Relaxed surfaces of C18Na7B3H12 (P3m1)

Miller indices refer to the conventional cell with roughly a = 4.3 Å, c = 26.6 Å. A slab's termination, or an adsorbate's site, needn't be the most stable one. Unless it was free, the lattice is the bulk crystal's, which may come from another functional.

A (10-10) slab (15 B, 90 C, 60 H and 35 Na atoms), relaxed in r2SCAN+rVV10 with the first 56 atoms held:
200
Lattice="4.3011 0 0 0 25.8116 0 0 0 36.501" pbc="T T F"
H 0 14.803 15.529
H 2.151 3.305 16.576
H 2.151 10.848 16.578
Na 0 2.227 16.674
C 1.434 7.547 16.674
C 2.867 7.547 16.674
Na 0 9.783 16.674
H 0 13.163 16.674
B 0 14.384 16.674
C 1.434 18.128 16.675
C 2.868 18.128 16.675
Na 0 20.589 16.674
C 1.434 25.783 16.674
C 2.867 25.783 16.674
H 0.992 14.803 17.247
H 3.309 14.803 17.247
Na 2.151 5.289 17.916
C 0.717 7.547 17.917
C 3.584 7.547 17.917
Na 2.151 12.826 17.916
C 0.717 18.128 17.916
C 3.584 18.128 17.916
Na 2.151 23.322 17.916
C 0.717 25.783 17.916
C 3.584 25.783 17.916
H 0.99 3.305 18.586
H 3.311 3.305 18.586
H 0.992 10.848 18.585
H 3.309 10.848 18.585
B 0 3.735 19.157
H 0 4.958 19.157
C 1.433 7.547 19.157
C 2.868 7.547 19.157
B 0 11.267 19.157
H 0 12.488 19.157
Na 0 15.877 19.157
C 1.434 18.128 19.157
C 2.867 18.128 19.157
C 1.433 25.783 19.157
C 2.868 25.783 19.157
H 2.151 14.803 19.254
H 0 3.305 20.301
H 0 10.848 20.303
Na 2.151 2.227 20.399
C 0.716 7.547 20.398
C 3.585 7.547 20.398
Na 2.151 9.783 20.399
H 2.151 13.163 20.399
B 2.151 14.384 20.399
C 0.717 18.128 20.399
C 3.584 18.128 20.399
Na 2.151 20.589 20.399
C 0.716 25.783 20.399
C 3.585 25.783 20.399
H 1.159 14.803 20.972
H 3.143 14.803 20.972
H 1.159 11.1 7.034
H 3.142 11.1 7.034
B 2.151 11.309 7.697
Na 0 9.384 7.892
H 2.151 12.509 7.994
H 2.151 10.589 8.703
C 1.489 7.74 9.278
C 2.812 7.74 9.278
Na 2.151 5.388 10.089
Na 2.151 12.264 10.094
C 0.711 7.631 10.474
C 3.59 7.631 10.474
C 0.644 18.014 10.542
C 3.657 18.014 10.542
H 0.973 3.547 10.8
H 3.328 3.547 10.8
H 0.967 10.679 11.11
H 3.334 10.679 11.11
H 0 12.43 11.386
Na 0 15.774 11.408
B 0 3.855 11.465
H 2.151 14.578 11.543
B 0 11.218 11.602
H 0 5.053 11.699
C 1.436 7.574 11.71
C 2.865 7.574 11.71
C 1.444 18.088 11.717
C 2.857 18.088 11.717
C 1.507 25.499 11.794
C 2.794 25.499 11.794
Na 2.151 2.09 12.116
H 0 3.211 12.514
B 2.151 14.319 12.746
H 0 11.019 12.812
Na 2.151 20.535 12.82
Na 2.151 9.857 12.87
H 2.151 13.109 12.894
C 0.713 7.559 12.958
C 3.588 7.559 12.958
C 0.711 18.095 12.959
C 3.59 18.095 12.959
C 0.707 25.615 12.965
C 3.594 25.615 12.965
H 1.162 14.814 13.27
H 3.14 14.814 13.27
Na 0 5.173 14.056
Na 0 12.852 14.061
C 1.438 7.541 14.193
C 2.863 7.541 14.193
C 1.437 18.102 14.202
C 2.864 18.102 14.202
Na 0 23.249 14.164
C 1.44 25.709 14.201
C 2.861 25.709 14.201
H 1.168 3.273 14.844
H 3.133 3.273 14.844
H 1.157 10.851 14.858
H 3.144 10.851 14.858
Na 2.151 15.827 15.335
B 2.151 3.713 15.417
H 2.151 4.94 15.413
C 0.714 7.533 15.436
C 3.587 7.533 15.436
B 2.151 11.269 15.429
H 2.151 12.491 15.429
C 0.712 18.114 15.434
C 3.589 18.114 15.434
C 0.713 25.76 15.441
C 3.589 25.76 15.441
C 1.438 7.52 21.64
C 2.863 7.52 21.64
C 1.439 18.123 21.634
C 2.862 18.123 21.634
C 1.436 25.783 21.636
C 2.865 25.783 21.636
Na 0 23.273 21.736
Na 0 5.139 21.829
Na 0 12.747 21.776
H 1.163 3.029 22.471
H 3.139 3.029 22.471
H 1.157 10.706 22.589
H 3.144 10.706 22.589
H 2.151 4.769 22.663
B 2.151 3.577 22.941
C 0.714 7.449 22.872
C 3.587 7.449 22.872
Na 2.151 15.807 22.931
C 0.713 18.108 22.873
C 3.588 18.108 22.873
C 0.713 25.78 22.869
C 3.588 25.78 22.869
H 2.151 12.398 23.005
H 0 14.647 22.997
B 2.151 11.179 23.122
C 1.437 7.295 24.109
C 2.864 7.295 24.109
C 1.435 18.059 24.106
C 2.866 18.059 24.106
C 1.437 25.716 24.104
C 2.864 25.716 24.104
H 2.151 3.467 24.164
B 0 14.405 24.198
H 2.151 10.89 24.322
Na 0 9.506 24.418
H 0 13.186 24.363
Na 0 20.582 24.398
Na 0 2.278 24.473
H 0.968 14.921 24.714
H 3.333 14.921 24.714
C 0.71 7.052 25.321
C 3.591 7.052 25.321
C 0.718 17.939 25.344
C 3.583 17.939 25.344
C 0.715 25.564 25.321
C 3.586 25.564 25.321
Na 2.151 13.193 25.473
C 1.495 6.703 26.456
C 2.806 6.703 26.456
C 1.434 25.304 26.536
C 2.867 25.304 26.536
C 1.433 17.786 26.562
C 2.868 17.786 26.562
Na 2.151 22.554 27.208
H 2.151 14.468 27.335
H 2.151 12.423 27.443
H 0.982 2.865 27.488
H 3.319 2.865 27.488
C 0.718 24.967 27.729
C 3.583 24.967 27.729
C 0.669 17.66 27.763
C 3.632 17.66 27.763
Na 2.151 4.942 28.021
B 2.151 13.478 28.083
B 0 2.97 28.213
Na 0 15.306 28.424
Na 2.151 1.202 28.699
H 0 4.056 28.778
H 1.164 13.47 28.785
H 3.137 13.47 28.785
C 1.474 24.524 28.868
C 2.827 24.524 28.868
H 0 2.082 29.061
Na 2.151 19.078 29.146
Na 0 23.081 30.23

A (01-12) slab (9 B, 54 C, 36 H and 21 Na atoms), relaxed in r2SCAN+rVV10 with the first 46 atoms held:
120
Lattice="4.3011 0 0 0 26.8652 0 0 0 25.574" pbc="T T F"
Na 2.151 11.81 10.935
H 0.99 5.083 10.989
H 3.311 5.083 10.989
C 0.716 20.516 11.006
C 3.585 20.516 11.006
H 0 6.83 11.08
C 0.717 1.694 11.27
C 3.584 1.694 11.27
Na 0 15.078 11.284
B 0 5.654 11.419
Na 0 23.225 11.517
C 0.716 9.661 11.554
C 3.585 9.661 11.554
Na 2.151 18.354 11.63
H 0 17.348 12.021
Na 2.151 26.195 11.952
C 1.434 20.86 12.2
C 2.868 20.86 12.2
C 1.433 2.038 12.462
C 2.868 2.038 12.462
H 1.159 13.362 12.475
H 3.143 13.362 12.475
H 0 5.558 12.636
H 2.151 15.097 12.57
C 1.434 10.006 12.748
C 2.867 10.006 12.748
B 2.151 13.924 12.909
Na 2.151 4.55 13.03
B 0 17.263 13.238
Na 0 7.836 13.374
C 0.717 21.204 13.392
C 3.584 21.204 13.392
H 0 16.09 13.576
C 0.716 2.383 13.655
C 3.585 2.383 13.655
H 0.992 17.824 13.672
H 3.309 17.824 13.672
C 0.718 10.35 13.94
C 3.583 10.35 13.94
H 2.151 13.839 14.126
Na 0 12.842 14.513
H 1.161 6.116 14.568
H 3.141 6.116 14.568
C 1.434 21.549 14.585
C 2.867 21.549 14.585
H 2.151 7.863 14.658
H 2.15 3.404 6.158
Na 0 2.366 6.76
H 2.149 5.343 6.872
Na 2.151 20.928 7.006
Na 0 25.535 7.002
B 2.152 4.169 7.094
C 1.482 0.492 7.792
C 2.819 0.493 7.792
Na 2.151 13.846 7.874
Na 0 17.584 7.922
H 2.149 3.702 8.21
C 1.512 8.329 8.177
C 2.789 8.329 8.177
H 2.15 16.176 8.286
C 0.673 19.85 8.645
C 3.628 19.85 8.645
H 0 13.923 8.785
C 0.718 0.9 8.937
C 3.583 0.9 8.937
H 0.976 12.16 8.862
H 3.326 12.16 8.862
Na 2.15 5.918 9.096
C 0.703 8.816 9.234
C 3.598 8.816 9.234
B 0 12.78 9.239
B 2.151 16.171 9.518
C 1.435 20.174 9.818
C 2.866 20.174 9.818
H 2.151 15.018 9.93
H 1.156 16.752 9.917
H 3.145 16.752 9.916
C 1.433 1.313 10.095
C 2.868 1.313 10.095
C 1.435 9.255 10.381
C 2.866 9.255 10.381
H 0 12.857 10.462
C 1.432 2.744 14.842
C 2.87 2.744 14.842
B 2.151 6.689 14.993
C 1.437 10.637 15.149
C 2.864 10.637 15.149
Na 2.186 16.557 15.336
C 0.718 21.876 15.773
C 3.582 21.879 15.772
C 0.718 3.155 16.003
C 3.583 3.155 16.003
H 1.004 14.224 16.115
H 3.324 14.261 16.117
H 2.151 6.638 16.207
C 0.706 10.927 16.344
C 3.595 10.927 16.344
H 0.045 15.964 16.284
H 2.696 18.809 16.314
B 0.025 14.789 16.58
Na 0 5.816 16.824
H 0.938 18.091 16.863
C 1.435 22.176 16.965
C 2.864 22.18 16.964
C 1.478 3.584 17.143
C 2.823 3.584 17.143
B 2.066 18.333 17.255
C 1.497 11.25 17.497
C 2.804 11.25 17.497
H 2.588 17.301 17.638
Na 4.196 19.86 17.673
H 0.024 14.686 17.806
Na 2.15 8.577 17.878
H 0 7.688 17.989
Na 2.173 13.637 18.017
C 0.667 22.457 18.145
C 3.632 22.46 18.145
H 2.037 19.134 18.189
Na 0 3.35 19.061
Na 2.148 23.365 19.813

A (01-18) slab (15 B, 90 C, 60 H and 35 Na atoms), relaxed in r2SCAN+rVV10 with the first 90 atoms held:
200
Lattice="4.3011 0 0 0 39.4237 0 0 0 28.7789" pbc="T T F"
C 0.717 27.205 11.614
C 3.584 27.205 11.614
H 1.161 32.709 11.971
H 3.141 32.709 11.971
B 2.151 33.422 12.021
B 2.151 10.356 12.101
H 1.159 11.063 12.159
H 3.143 11.063 12.159
H 2.151 5.153 12.272
Na 2.151 20.05 12.288
C 0.716 0.248 12.39
C 3.585 0.248 12.39
C 1.433 28.143 12.426
C 2.868 28.143 12.426
C 0.717 16.561 12.522
C 3.584 16.561 12.522
Na 2.151 36.317 12.472
Na 2.151 13.211 12.597
H 0 8.176 12.721
H 2.151 9.556 13.023
Na 0 4.528 13.139
H 2.151 34.005 13.094
C 1.434 1.188 13.204
C 2.867 1.188 13.204
C 0.716 29.081 13.239
C 3.585 29.081 13.239
C 1.434 17.5 13.335
C 2.867 17.5 13.335
H 0 12.58 13.472
Na 2.151 25.593 13.474
H 0 37.039 13.534
H 0.992 6.669 13.585
H 3.309 6.669 13.585
B 0 7.377 13.644
C 0.718 2.126 14.016
C 3.583 2.126 14.016
Na 0 33.374 13.973
Na 0 10.275 14.091
C 0.717 18.439 14.148
C 3.584 18.439 14.148
C 1.434 30.02 14.053
C 2.867 30.02 14.053
H 0.99 35.525 14.41
H 3.311 35.525 14.41
B 0 13.171 14.539
B 0 36.238 14.459
H 0.992 13.879 14.597
H 3.309 13.879 14.597
H 0 7.968 14.71
Na 0 22.865 14.726
C 1.434 3.064 14.829
C 2.867 3.064 14.829
C 0.717 30.958 14.865
C 3.584 30.958 14.865
Na 0 39.132 14.91
Na 0 16.026 15.036
C 1.433 19.377 14.961
C 2.868 19.377 14.961
H 2.151 10.992 15.16
H 0 12.372 15.462
H 0 36.821 15.532
C 0.717 4.003 15.643
C 3.584 4.003 15.643
Na 2.151 7.344 15.578
C 1.434 31.897 15.678
C 2.867 31.897 15.678
C 0.716 20.315 15.774
C 3.585 20.315 15.774
H 2.151 15.396 15.911
Na 0 28.409 15.913
H 2.151 0.431 15.973
H 1.159 9.485 16.024
H 3.143 9.485 16.024
B 2.151 10.192 16.082
Na 2.151 36.189 16.412
C 1.433 4.941 16.455
C 2.868 4.941 16.455
Na 2.151 13.09 16.53
C 0.717 32.836 16.491
C 3.584 32.836 16.491
C 1.434 21.254 16.587
C 2.868 21.254 16.587
H 1.161 38.34 16.849
H 3.141 38.34 16.849
B 2.151 39.053 16.898
B 2.151 15.987 16.978
H 1.159 16.694 17.036
H 3.143 16.694 17.036
H 2.151 10.784 17.149
Na 2.151 25.681 17.165
C 0.642 34.196 7.455
C 3.659 34.196 7.455
C 0.64 11.043 7.677
C 3.661 11.043 7.677
H 0 2.728 8.002
C 1.447 35.092 8.206
C 2.855 35.092 8.206
Na 0 38.49 8.312
C 1.441 11.944 8.416
C 2.86 11.944 8.416
H 1.007 1.104 8.54
H 3.294 1.104 8.54
H 0 31.101 8.648
H 0 6.629 8.726
B 0 1.767 8.751
Na 0 27.614 9.038
C 0.713 36.002 9.045
C 3.589 36.002 9.045
Na 2.151 16.54 9.148
C 0.715 12.88 9.217
C 3.586 12.88 9.217
Na 0 19.46 9.204
Na 0 4.579 9.434
H 1.003 29.625 9.525
H 3.298 29.625 9.525
B 0 30.323 9.575
Na 0 33.151 9.683
B 0 7.261 9.768
H 1 7.954 9.774
H 3.301 7.954 9.774
H 0 2.113 9.926
Na 0 10.044 9.942
C 1.438 36.92 9.892
C 2.863 36.92 9.892
C 1.436 13.815 10.035
C 2.865 13.815 10.035
C 0.659 25.316 10.074
C 3.642 25.316 10.074
H 2.151 5.074 10.267
Na 2.151 1.662 10.583
Na 0 22.959 10.658
H 0 30.91 10.663
H 0 6.523 10.756
C 1.442 26.273 10.796
C 2.859 26.273 10.796
C 0.711 37.81 10.752
C 3.59 37.81 10.752
C 0.712 14.729 10.864
C 3.589 14.729 10.864
H 2.151 9.764 11.03
H 2.151 34.222 11.093
H 1.165 3.693 11.328
H 3.136 3.693 11.328
B 2.151 4.41 11.292
Na 2.151 30.506 11.359
Na 2.151 7.435 11.614
C 1.438 38.738 11.579
C 2.863 38.738 11.579
C 1.438 15.644 11.702
C 2.863 15.644 11.702
C 0.712 5.879 17.273
C 3.589 5.879 17.273
C 1.439 33.757 17.313
C 2.862 33.757 17.313
C 0.714 22.213 17.379
C 3.587 22.213 17.379
Na 2.151 2.582 17.54
H 0 13.844 17.518
Na 2.151 18.882 17.647
H 2.151 15.2 17.909
H 2.151 0.217 17.972
C 1.441 6.815 18.092
C 2.86 6.815 18.092
C 0.715 34.679 18.138
C 3.587 34.679 18.138
H 0 18.47 18.222
C 1.43 23.182 18.157
C 2.872 23.182 18.157
H 0 3.368 18.345
Na 0 10.184 18.369
Na 0 30.695 18.373
H 1.003 12.416 18.487
H 3.298 12.416 18.487
B 0 13.105 18.504
C 0.66 7.791 18.801
C 3.641 7.791 18.801
Na 0 15.84 18.83
C 0.684 24.178 18.883
C 3.617 24.178 18.883
C 1.435 35.591 18.962
C 2.866 35.591 18.962
Na 0 39.332 19.188
H 0.999 1.984 19.404
H 3.302 1.984 19.404
B 0 2.682 19.361
B 0 18.812 19.402
H 0 13.759 19.54
H 1 19.478 19.626
H 3.302 19.478 19.626
Na 0 5.49 19.833
C 0.716 36.508 19.796
C 3.585 36.508 19.796
Na 0 21.756 19.903
H 0 17.828 20.132
Na 2.151 25.574 20.291
H 0 3.362 20.377
C 1.442 37.417 20.629
C 2.859 37.417 20.629
C 0.64 38.286 21.407
C 3.661 38.286 21.407

A (01-17) slab (12 B, 72 C, 48 H and 28 Na atoms), relaxed in r2SCAN+rVV10 with the first 58 atoms held:
160
Lattice="4.3011 0 0 -2.1506 36.6893 0 0 0 24.9331" pbc="T T F"
Na 0 33.844 10.335
H 1.159 9.872 10.793
H 3.143 9.872 10.793
C 1.433 5.309 10.921
C 2.868 5.309 10.921
B 2.151 10.574 10.898
H -0.99 35.961 10.913
H 0.99 35.961 10.913
B 0 36.67 11.01
H 2.151 15.777 11.073
C -0.717 31.375 11.064
C 0.717 31.375 11.064
C -0.716 20.695 11.263
C 0.716 20.695 11.263
Na 2.151 13.435 11.537
Na 2.151 2.838 11.653
C 0.716 6.191 11.794
C 3.585 6.191 11.794
Na 0 28.761 11.94
C -1.434 32.257 11.937
C 1.434 32.257 11.937
H 2.151 11.093 12.002
H 2.151 0.49 12.119
C 1.434 21.577 12.137
C 2.868 21.577 12.137
B 2.151 16.296 12.177
H 1.159 16.998 12.282
H 3.143 16.998 12.282
C 1.434 7.075 12.669
C 2.867 7.075 12.669
H 0 14.08 12.651
H 0 3.488 12.761
Na 0 10.412 12.826
C -0.717 33.14 12.811
C 0.717 33.14 12.811
Na 2.151 19.112 12.863
H 2.151 15.437 13.045
C -0.717 22.459 13.01
C 0.717 22.459 13.01
Na 2.151 25.956 13.008
Na 2.151 36.491 12.955
H 0.992 12.519 13.414
H 3.309 12.519 13.414
H 0.99 1.919 13.534
H 3.311 1.919 13.534
C 0.718 7.957 13.542
C 3.583 7.957 13.542
B 0 13.221 13.519
B 0 2.627 13.631
H 0 18.424 13.694
C -1.433 34.022 13.685
C 1.433 34.022 13.685
C 1.434 23.342 13.884
C 2.867 23.342 13.884
Na 0 16.083 14.158
Na 0 5.486 14.273
C 1.434 8.839 14.415
C 2.867 8.839 14.415
H 2.151 12.493 6.931
Na 2.151 25.91 6.941
H 2.13 34.395 7.29
Na 0 11.936 7.403
C 1.494 1.801 7.493
C 2.807 1.801 7.493
Na 0 5.224 7.535
H 1.001 7.286 7.468
H 3.301 7.286 7.468
Na 2.151 14.808 7.561
Na 2.151 31.155 7.727
C -0.672 27.706 7.775
C 0.672 27.706 7.775
B 0 7.703 8.034
H 0 8.922 8.011
C -0.658 17.065 7.964
C 0.658 17.065 7.964
Na 2.15 36.571 8.046
C 0.714 2.729 8.242
C 3.587 2.728 8.242
H 0 13.964 8.22
H -1.144 33.052 8.335
B 2.145 33.741 8.316
H 1.142 33.04 8.355
C -1.433 28.69 8.483
C 1.433 28.69 8.483
C 1.436 18.018 8.69
C 2.865 18.018 8.69
C 1.434 3.612 9.118
C 2.867 3.612 9.118
H 0 7.299 9.194
C -0.718 29.604 9.33
C 0.718 29.604 9.33
H 2.151 34.456 9.313
Na 2.151 8.346 9.449
B 0 13.832 9.429
C -0.718 18.942 9.507
C 0.718 18.942 9.507
Na 0 26.016 9.656
H 0 12.67 9.774
H 0.998 14.401 9.839
H 3.304 14.401 9.839
Na 2.15 22.847 9.754
C 0.715 4.459 10.031
C 3.586 4.459 10.031
H 2.151 11.41 10.023
H 2.151 0.835 10.144
C -1.437 30.483 10.212
C 1.437 30.483 10.212
Na 0 16.332 10.371
C 1.438 19.837 10.369
C 2.863 19.837 10.369
H 0.001 13.748 14.62
Na 2.151 31.246 14.623
C -0.714 34.865 14.582
C 0.714 34.865 14.582
H 0 3.15 14.736
B -0.001 19.118 14.708
H -0.984 19.839 14.72
H 0.983 19.838 14.722
C -0.712 24.268 14.704
C 0.712 24.268 14.704
H 2.146 16.937 15.16
C 0.715 9.691 15.318
C 3.586 9.692 15.318
H 2.15 6.355 15.435
C -1.432 25.253 15.462
C 1.432 25.253 15.463
C -1.432 35.712 15.492
C 1.432 35.712 15.492
H -0.003 18.382 15.679
H 3.144 15.438 16.011
H 1.138 15.455 16.032
Na 0.002 21.93 16.047
B 2.148 16.133 16.089
C -0.713 26.294 16.117
C 0.713 26.294 16.117
C 1.437 10.587 16.181
C 2.863 10.588 16.18
Na 2.143 13.411 16.17
H 1.146 4.85 16.264
H 3.155 4.85 16.265
B 2.15 5.533 16.342
H 2.15 21.241 16.252
C -0.716 36.604 16.348
C 0.716 36.604 16.348
Na 2.148 18.781 16.612
Na 2.151 2.8 16.658
C -1.493 27.342 16.684
C 1.493 27.342 16.684
Na 0 33.465 16.83
Na 2.151 8.16 16.95
C -0.654 11.509 16.927
C 0.653 11.507 16.929
C 3.645 0.85 17.076
C 0.656 0.85 17.076
H 2.165 16.685 17.175
Na 0 29.296 17.22
H 2.15 6.061 17.45
B 2.154 21.409 17.456
H -1.106 21.529 18.028
H 1.117 21.553 18.032

A (01-18) slab (15 B, 90 C, 60 H and 35 Na atoms), relaxed in r2SCAN+rVV10 with the first 74 atoms held:
200
Lattice="4.3011 0 0 0 39.4237 0 0 0 27.1449" pbc="T T F"
H 2.151 16.415 11.355
Na 2.151 31.312 11.371
C 0.716 11.51 11.474
C 3.585 11.51 11.474
C 1.433 39.405 11.51
C 2.868 39.405 11.51
Na 2.151 8.155 11.555
C 0.717 27.823 11.605
C 3.584 27.823 11.605
Na 2.151 24.473 11.681
H 0 19.438 11.804
H 2.151 20.819 12.107
H 2.151 5.844 12.177
Na 0 15.79 12.223
C 0.716 0.919 12.323
C 3.585 0.919 12.323
C 1.434 12.45 12.288
C 2.867 12.45 12.288
C 1.434 28.762 12.419
C 2.867 28.762 12.419
H 0 8.877 12.618
H 0 23.842 12.556
Na 2.151 36.855 12.557
H 0.992 17.931 12.669
H 3.309 17.931 12.669
B 0 18.639 12.727
C 1.434 1.859 13.136
C 2.867 1.859 13.136
Na 0 5.212 13.057
C 0.718 13.388 13.1
C 3.583 13.388 13.1
Na 0 21.537 13.174
C 0.717 29.701 13.232
C 3.584 29.701 13.232
H 0.99 7.363 13.493
H 3.311 7.363 13.493
B 0 8.076 13.543
B 0 24.434 13.623
H 0.992 25.141 13.681
H 3.309 25.141 13.681
H 0 19.23 13.794
Na 0 34.128 13.81
C 0.717 2.797 13.949
C 3.584 2.797 13.949
C 1.434 14.326 13.912
C 2.867 14.326 13.912
Na 0 10.971 13.994
C 1.433 30.639 14.044
C 2.868 30.639 14.044
Na 0 27.289 14.12
H 2.151 22.254 14.243
H 0 23.634 14.546
H 0 8.659 14.616
C 0.717 15.266 14.726
C 3.584 15.266 14.726
Na 2.151 18.606 14.662
C 1.434 3.735 14.761
C 2.867 3.735 14.761
C 0.716 31.577 14.857
C 3.585 31.577 14.857
Na 0 0.247 14.996
H 2.151 26.658 14.995
H 2.151 11.693 15.057
H 1.159 20.747 15.108
H 3.143 20.747 15.108
B 2.151 21.454 15.166
Na 2.151 8.028 15.495
C 1.433 16.203 15.539
C 2.868 16.203 15.539
C 0.717 4.674 15.575
C 3.584 4.674 15.575
Na 2.151 24.352 15.613
C 1.434 32.516 15.671
C 2.868 32.516 15.671
H 1.038 13.165 7.162
H 3.263 13.165 7.162
H 0 2.512 7.258
Na 0 4.839 7.394
C 1.494 6.792 7.57
C 2.807 6.792 7.57
Na 2.151 32.484 7.553
B 0 13.332 7.731
H 0 18.126 7.665
C 0.67 34.497 7.814
C 3.632 34.497 7.814
C 0.713 7.77 8.248
C 3.588 7.77 8.248
Na 0 39.001 8.179
B 0 2.18 8.433
Na 0 16.02 8.379
C 1.432 35.563 8.381
C 2.869 35.563 8.381
C 0.652 24.009 8.564
C 3.649 24.009 8.564
H 1.002 1.511 8.65
H 3.299 1.511 8.65
B 0 18.769 8.699
H 1.001 19.464 8.716
H 3.3 19.464 8.716
H 0 13.534 8.93
Na 0 21.594 8.896
C 1.431 8.737 9.006
C 2.87 8.737 9.006
Na 2.151 12.84 9.135
C 0.719 36.573 9.095
C 3.582 36.573 9.095
H 0 3.148 9.182
C 1.438 25.017 9.182
C 2.864 25.017 9.182
Na 0 29.239 9.178
H 2.151 16.471 9.37
H 0 18.032 9.687
C 0.712 9.68 9.811
C 3.589 9.68 9.811
C 0.718 25.994 9.936
C 3.583 25.994 9.936
C 1.437 37.548 9.878
C 2.864 37.548 9.878
H 2.151 21.056 10.121
H 2.151 5.975 10.194
H 1.164 15.015 10.328
H 3.138 15.015 10.328
B 2.151 15.729 10.341
Na 0 34.014 10.282
Na 2.151 2.575 10.42
C 1.436 10.595 10.64
C 2.865 10.595 10.64
Na 2.151 18.748 10.575
C 0.712 38.47 10.698
C 3.59 38.47 10.698
C 1.437 26.926 10.761
C 2.864 26.926 10.761
H 1.145 4.515 11.115
H 3.156 4.515 11.115
B 2.151 5.212 11.134
B 2.151 21.632 11.194
H 1.152 22.33 11.255
H 3.149 22.33 11.255
H 1.153 10.192 15.93
H 3.148 10.192 15.93
B 2.151 10.889 15.978
B 2.151 27.328 16.022
H 1.145 28.019 16.05
H 3.156 28.019 16.05
H 2.151 22.055 16.234
C 1.436 5.581 16.411
C 2.865 5.581 16.411
C 0.712 17.118 16.365
C 3.589 17.118 16.365
C 0.713 33.465 16.467
C 3.588 33.465 16.467
Na 2.151 13.711 16.574
H 0 25.069 16.614
Na 2.151 29.987 16.746
H 2.151 26.584 16.982
H 2.151 11.469 17.053
C 0.717 6.521 17.225
C 3.584 6.521 17.225
C 1.437 18.015 17.23
C 2.864 18.015 17.23
C 1.437 34.4 17.268
C 2.865 34.4 17.268
Na 2.151 2.862 17.42
H 0 14.497 17.503
Na 0 21.57 17.489
Na 2.151 38.643 17.604
H 0.991 23.738 17.745
H 3.31 23.738 17.745
B 0 24.442 17.653
C 1.437 7.501 17.975
C 2.864 7.501 17.975
C 0.711 18.965 18.037
C 3.59 18.965 18.037
C 0.719 35.376 18.038
C 3.582 35.376 18.038
H 0 29.424 18.064
Na 0 10.883 18.383
H 1 31.102 18.444
H 3.301 31.102 18.444
H 1 13.09 18.522
H 3.301 13.09 18.522
B 0 13.784 18.508
C 0.655 8.513 18.592
C 3.646 8.513 18.592
H 0 25.246 18.583
C 1.496 19.971 18.679
C 2.805 19.971 18.679
B 0 30.458 18.721
C 1.433 36.382 18.756
C 2.868 36.382 18.756
Na 0 16.52 18.853
Na 2.151 25.415 18.95
Na 0 33.019 19.006
C 0.668 37.46 19.289
C 3.634 37.46 19.289
H 0 14.45 19.537
Na 0 0.318 19.923
Na 0 27.973 19.904
H 0 30.241 19.923
H 2.151 27.247 20.056
